Relaxed point defects in Ge2Ca7S6 (R-3m)

Each is one defect in a periodic cell, named by the atoms that it adds and removes. Nearby atoms may have rearranged, and its site needn't be the most stable one. Unless it was free, the lattice is the bulk crystal's, which may come from another functional.

One S vacancy (Ca49Ge14S41), relaxed in r2SCAN+rVV10:
104
Lattice="-9.9488 -3.4464 0 7.959 -6.8927 0 1.9898 1.1488 25.2356" pbc="T T T"
Ge -0.002 -9.191 0.555
Ge -5.973 -5.74 0.558
Ge -1.991 -5.749 0.558
Ge 1.99 -5.744 0.551
Ge 5.971 -5.745 0.554
Ge -3.974 -2.296 0.558
Ge 0 -2.295 0.555
Ca -1.989 -8.058 2.626
Ca 1.988 -8.042 2.616
Ca -7.974 -4.587 2.626
Ca -3.979 -4.595 2.619
Ca 0 -4.593 2.616
Ca 3.981 -4.596 2.616
Ca -1.975 -1.14 2.626
S -3.976 -6.898 4.251
S -0.002 -6.898 4.25
S 3.985 -6.892 4.25
S -5.976 -3.447 4.251
S -1.987 -3.44 4.251
S 1.986 -3.442 4.25
Ca -0.009 -9.196 5.892
Ca -5.97 -5.744 5.895
Ca -1.989 -5.745 5.895
Ca 1.99 -5.744 5.894
Ca 5.979 -5.749 5.892
Ca -3.979 -2.296 5.895
Ca 0 -2.287 5.892
S -1.989 -8.045 7.605
S 1.985 -8.044 7.603
S -3.98 -4.595 7.608
S 0 -4.59 7.603
S 3.984 -4.598 7.603
S -1.987 -1.147 7.605
S 1.986 -1.147 7.605
Ca 0 -9.191 9.322
Ca -5.969 -5.745 9.321
Ca -1.989 -5.743 9.321
Ca 1.99 -5.744 9.319
Ca 5.97 -5.744 9.322
Ca -3.981 -2.298 9.321
Ca 0 -2.297 9.322
S -3.979 -6.893 10.966
S 0 -6.892 10.966
S 3.979 -6.893 10.966
S -5.969 -3.447 10.966
S -1.99 -3.446 10.966
S 1.99 -3.447 10.966
S 0 0 10.967
Ca -1.99 -8.041 12.616
Ca 1.99 -8.042 12.615
Ca -3.98 -4.595 12.616
Ca 0 -4.595 12.615
Ca 3.979 -4.595 12.615
Ca -1.99 -1.149 12.616
Ca 1.99 -1.149 12.616
S 0 -9.191 14.263
S -1.99 -5.744 14.263
S 1.99 -5.744 14.263
S 5.969 -5.744 14.263
S -3.98 -2.298 14.263
S 0 -2.298 14.263
S 3.979 -2.298 14.263
Ca 0 -6.893 15.91
Ca 3.979 -6.893 15.91
Ca -5.969 -3.447 15.91
Ca -1.99 -3.447 15.91
Ca 1.99 -3.447 15.91
Ca 5.969 -3.447 15.91
Ca 0 0 15.91
S -1.99 -8.042 17.624
S 1.99 -8.042 17.624
S -3.979 -4.595 17.624
S 0 -4.595 17.624
S 3.98 -4.595 17.624
S -1.99 -1.149 17.624
S 1.99 -1.149 17.624
Ca 0 -6.893 19.338
Ca 3.98 -6.893 19.338
Ca -5.969 -3.446 19.338
Ca -1.99 -3.446 19.338
Ca 1.99 -3.447 19.338
Ca 5.969 -3.446 19.338
Ca 0 0 19.339
S 0 -9.19 20.986
S -1.99 -5.744 20.986
S 1.99 -5.744 20.986
S 5.97 -5.744 20.986
S -3.979 -2.297 20.986
S 0 -2.298 20.986
S 3.98 -2.297 20.986
Ca 1.99 -8.041 22.62
Ca -3.98 -4.594 22.622
Ca 0 -4.596 22.622
Ca 3.98 -4.595 22.621
Ca 7.958 -4.595 22.62
Ca -1.989 -1.149 22.622
Ca 1.99 -1.15 22.62
Ge 0 -6.894 24.691
Ge 3.984 -6.894 24.689
Ge -5.971 -3.445 24.691
Ge -1.99 -3.446 24.693
Ge 1.987 -3.449 24.689
Ge 5.968 -3.442 24.689
Ge 0.001 0.001 24.691
